Relaxed structures from a DFT study of the reaction H2O* → OH* + H* on Al-terminated RuAl(100) precovered with 20.5 O per nm²

They can include metastable forms and reference structures, such as a clean host or a free molecule. Learned potentials proposed many of the starting structures, and made any amorphous part.

A slab (Al48O22Ru36), relaxed in rev-vdW-DF2 with the first 48 atoms held:
106
Lattice="10.7907 0 0 -4.1503 9.9606 0 0 0 25" pbc="T T F"
Al 0 0 6
Al 4.15 0.83 6
Al 8.3 1.66 6
Al 1.66 2.49 6
Al 5.81 3.32 6
Al -0.83 4.15 6
Al 3.32 4.98 6
Al 7.471 5.81 6
Al 0.83 6.64 6
Al 4.98 7.471 6
Al -1.66 8.3 6
Al 2.49 9.131 6
Ru 2.075 0.415 7.496
Ru 6.225 1.245 7.496
Ru -0.415 2.075 7.496
Ru 3.735 2.905 7.496
Ru 7.886 3.735 7.496
Ru 1.245 4.565 7.496
Ru 5.395 5.395 7.496
Ru -1.245 6.225 7.496
Ru 2.905 7.056 7.496
Ru 7.055 7.886 7.496
Ru 0.415 8.716 7.496
Ru 4.565 9.546 7.496
Al 0 0 8.993
Al 4.15 0.83 8.993
Al 8.3 1.66 8.993
Al 1.66 2.49 8.993
Al 5.81 3.32 8.993
Al -0.83 4.15 8.993
Al 3.32 4.98 8.993
Al 7.471 5.81 8.993
Al 0.83 6.64 8.993
Al 4.98 7.471 8.993
Al -1.66 8.3 8.993
Al 2.49 9.131 8.993
Ru 2.075 0.415 10.489
Ru 6.225 1.245 10.489
Ru -0.415 2.075 10.489
Ru 3.735 2.905 10.489
Ru 7.886 3.735 10.489
Ru 1.245 4.565 10.489
Ru 5.395 5.395 10.489
Ru -1.245 6.225 10.489
Ru 2.905 7.056 10.489
Ru 7.055 7.886 10.489
Ru 0.415 8.716 10.489
Ru 4.565 9.546 10.489
Al 10.779 0.022 11.928
Al 4.159 0.829 11.923
Al 8.297 1.655 11.945
Al 1.656 2.509 11.928
Al 5.817 3.311 11.909
Al -0.842 4.112 11.944
Al 3.317 4.975 11.913
Al 7.458 5.8 11.922
Al 0.839 6.631 11.935
Al 5.034 7.471 11.882
Al -1.666 8.317 11.918
Al 2.455 9.153 11.903
Ru 3.021 7.128 13.336
Ru 2.114 0.492 13.409
Ru 3.781 2.937 13.425
Ru 5.407 5.407 13.441
Ru -1.289 6.197 13.391
Ru 7.056 7.923 13.411
Ru 0.392 8.688 13.429
Ru 4.496 9.485 13.377
Ru 6.18 1.204 13.472
Ru -0.387 2.118 13.467
Ru 7.84 3.683 13.454
Ru 1.226 4.497 13.451
O 2.393 5.785 14.712
O 9.268 0.832 14.848
O 4.672 4.132 14.768
O -2.898 9.261 14.846
O 6.932 2.457 14.94
O 8.695 4.924 14.897
O 6.247 6.726 14.931
O -0.588 7.479 14.909
O 3.795 8.266 14.945
O 2.976 1.756 14.959
O 1.19 9.815 15.003
Al 0.756 6.379 15.332
Al -0.96 3.547 15.649
Al 0.012 0.354 15.723
Al 1.912 3.166 15.695
O 0.431 4.644 15.681
O 0.474 2.093 15.774
Al 7.557 5.893 16.016
Al 2.392 8.808 16.03
Al 4.109 0.802 16.095
Al 7.991 1.466 16.13
Al 5.703 3.43 16.106
Al 5.193 7.751 16.101
Al -1.888 8.224 16.083
Al 3.007 5.778 16.602
O 1.703 7.225 16.588
O 6.16 9.03 16.742
O 5.015 2.045 16.828
O 8.881 2.752 16.823
O 6.623 4.694 16.781
O -1.007 9.521 16.798
O 7.325 0.086 16.887
O 2.754 4.1 16.872
O 4.367 6.647 17.083
